Relaxed crystal structures

Sr3AsCl3 (Pm-3m), relaxed in r2SCAN+rVV10:
{"group": "Pm-3m", "cell": {"a": 6.053}, "sites": [["Sr", "3c", 0, 0.5, 0.5], ["As", "1b", 0.5, 0.5, 0.5], ["Cl", "3d", 0.5, 0, 0]]}

Ba3AsCl3 (Pm-3m), relaxed in r2SCAN+rVV10:
{"group": "Pm-3m", "cell": {"a": 6.419}, "sites": [["Ba", "3c", 0, 0.5, 0.5], ["As", "1b", 0.5, 0.5, 0.5], ["Cl", "3d", 0.5, 0, 0]]}

Ga3AsSe3 (Pmm2), relaxed in r2SCAN+rVV10:
{"group": "Pmm2", "cell": {"a": 3.892, "b": 7.775, "c": 5.588}, "sites": [["Ga", "1b", 0, 0.5, 0], ["Ga", "2h", 0.5, 0.2396, 0.5026], ["As", "1d", 0.5, 0.5, 0.2579], ["Se", "1c", 0.5, 0, 0.2496], ["Se", "2g", 0, 0.2334, 0.7753]]}

In3AsSe3 (Pmm2), relaxed in r2SCAN+rVV10:
{"group": "Pmm2", "cell": {"a": 4.167, "b": 8.341, "c": 5.884}, "sites": [["In", "1b", 0, 0.5, 0], ["In", "2h", 0.5, 0.2341, 0.5034], ["As", "1d", 0.5, 0.5, 0.2652], ["Se", "1c", 0.5, 0, 0.2321], ["Se", "2g", 0, 0.2262, 0.7834]]}

InGa2AsSe3 (Pmm2), relaxed in r2SCAN+rVV10:
{"group": "Pmm2", "cell": {"a": 3.975, "b": 7.852, "c": 5.8}, "sites": [["In", "1b", 0, 0.5, 0], ["Ga", "2h", 0.5, 0.2337, 0.5011], ["As", "1d", 0.5, 0.5, 0.2832], ["Se", "1c", 0.5, 0, 0.2482], ["Se", "2g", 0, 0.2205, 0.7591]]}

In6As2Se5S (Pmm2), relaxed in r2SCAN+rVV10:
{"group": "Pmm2", "cell": {"a": 8.325, "b": 8.279, "c": 5.869}, "sites": [["In", "2f", 0.2495, 0.5, 0], ["In", "2g", 0, 0.2307, 0.5029], ["In", "2h", 0.5, 0.2337, 0.5056], ["As", "1b", 0, 0.5, 0.2666], ["As", "1d", 0.5, 0.5, 0.2654], ["S", "1a", 0, 0, 0.2524], ["Se", "1c", 0.5, 0, 0.2308], ["Se", "4i", 0.2494, 0.2238, 0.785]]}

In3Ga3As2Se6 (P2), relaxed in r2SCAN+rVV10:
{"group": "P2", "cell": {"a": 8.062, "b": 5.76, "c": 8.075, "beta": 89.63}, "sites": [["In", "1b", 0, 0, 0.5], ["Ga", "1d", 0.5, 0.0014, 0.5], ["In", "2e", 0.255, 0.501, 0.2244], ["Ga", "2e", 0.7457, 0.5035, 0.2509], ["As", "2e", 0.2618, 0.2608, 0.4987], ["Se", "2e", 0.2569, 0.2439, -0.0284], ["Se", "2e", -0.0134, 0.7654, 0.2255], ["Se", "2e", 0.5132, 0.7868, 0.2395]]}

InGa2AsTe2Se (Pmm2), relaxed in r2SCAN+rVV10:
{"group": "Pmm2", "cell": {"a": 4.179, "b": 8.1, "c": 6.012}, "sites": [["In", "1b", 0, 0.5, 0], ["Ga", "2h", 0.5, 0.2363, 0.4691], ["As", "1d", 0.5, 0.5, 0.2609], ["Se", "1c", 0.5, 0, 0.2312], ["Te", "2g", 0, 0.2155, 0.744]]}

Ga3AsTe2Se (Pmm2), relaxed in r2SCAN+rVV10:
{"group": "Pmm2", "cell": {"a": 4.078, "b": 7.992, "c": 5.819}, "sites": [["Ga", "1b", 0, 0.5, 0], ["Ga", "2h", 0.5, 0.2411, 0.4718], ["As", "1d", 0.5, 0.5, 0.24], ["Se", "1c", 0.5, 0, 0.233], ["Te", "2g", 0, 0.2237, 0.762]]}

In3Ga3As2Se6 (Pm), relaxed in r2SCAN+rVV10:
{"group": "Pm", "cell": {"a": 8.161, "b": 8.033, "c": 5.702, "beta": 89.98}, "sites": [["Ga", "2c", 0.5, 0.2457, 0], ["Ga", "1a", 0.2537, 0, 0.5048], ["In", "1a", 0.7718, 0, 0.5036], ["In", "1b", 0.2383, 0.5, 0.5004], ["In", "1b", 0.7568, 0.5, 0.5052], ["As", "1a", 0.4999, 0, 0.2545], ["As", "1b", 0.4976, 0.5, 0.2349], ["Se", "1a", 0.0275, 0, 0.2528], ["Se", "1b", -0.0032, 0.5, 0.2295], ["Se", "2c", 0.2449, 0.2369, 0.7809], ["Se", "2c", 0.7642, 0.2491, 0.8037]]}

In6As2Se5S (P1), relaxed in r2SCAN+rVV10:
{"group": "P1", "cell": {"a": 7.175, "b": 8.325, "c": 7.182, "alpha": 89.99, "beta": 108.72, "gamma": 90.25}, "sites": [["In", "1a", 0, 0.5, 0], ["In", "1a", 0.0021, 0.7691, 0.5007], ["In", "1a", 0.4546, 0.0083, 0.5029], ["In", "1a", 0.4574, 0.2547, 0.0025], ["In", "1a", 0.4827, 0.5022, 0.4999], ["In", "1a", 0.4821, 0.7638, -0.0002], ["As", "1a", 0.6126, 0.5046, 0.8828], ["As", "1a", 0.6144, 0.7623, 0.3826], ["S", "1a", 0.101, 0.012, 0.3733], ["Se", "1a", 0.088, 0.2439, 0.8582], ["Se", "1a", 0.0978, 0.4864, 0.3886], ["Se", "1a", 0.0981, 0.783, 0.8895], ["Se", "1a", 0.6354, 0.0161, 0.8865], ["Se", "1a", 0.6322, 0.2484, 0.3867]]}

In6As2Se5S (Pm), relaxed in r2SCAN+rVV10:
{"group": "Pm", "cell": {"a": 7.049, "b": 4.133, "c": 13.294, "beta": 91.03}, "sites": [["In", "1a", 0, 0, 0.5], ["In", "1b", 0.4771, 0.5, 0.5412], ["As", "1a", 0.3095, 0, 0.6279], ["Se", "1b", 0.8296, 0.5, 0.6257], ["In", "1a", 0.3147, 0, 0.8184], ["In", "1b", 0.8187, 0.5, 0.8172], ["Se", "1a", 0.6583, 0, 0.9059], ["Se", "1b", 0.1522, 0.5, 0.9101], ["S", "1a", 0.6547, 0, 0.4209], ["As", "1b", 0.1696, 0.5, 0.4142], ["In", "1a", 0.6588, 0, 0.2382], ["In", "1b", 0.1637, 0.5, 0.2241], ["Se", "1a", 0.3321, 0, 0.137], ["Se", "1b", 0.8141, 0.5, 0.1458]]}

In6As2Se5S (Cm), relaxed in r2SCAN+rVV10:
{"group": "Cm", "cell": {"a": 14.149, "b": 8.226, "c": 8.197, "beta": 124.4}, "sites": [["In", "2a", 0, 0, 0], ["In", "2a", 0.4974, 0, 0.4953], ["In", "4b", 0.2342, 0.2355, 0.4691], ["In", "4b", 0.2319, 0.2612, 0.9675], ["As", "2a", 0.091, 0, 0.3782], ["As", "2a", 0.5896, 0, 0.8729], ["Se", "2a", 0.6068, 0, 0.322], ["Se", "4b", 0.3748, 0.2316, 0.8595], ["Se", "4b", 0.3746, 0.2695, 0.3584], ["S", "2a", 0.1152, 0, 0.8502]]}
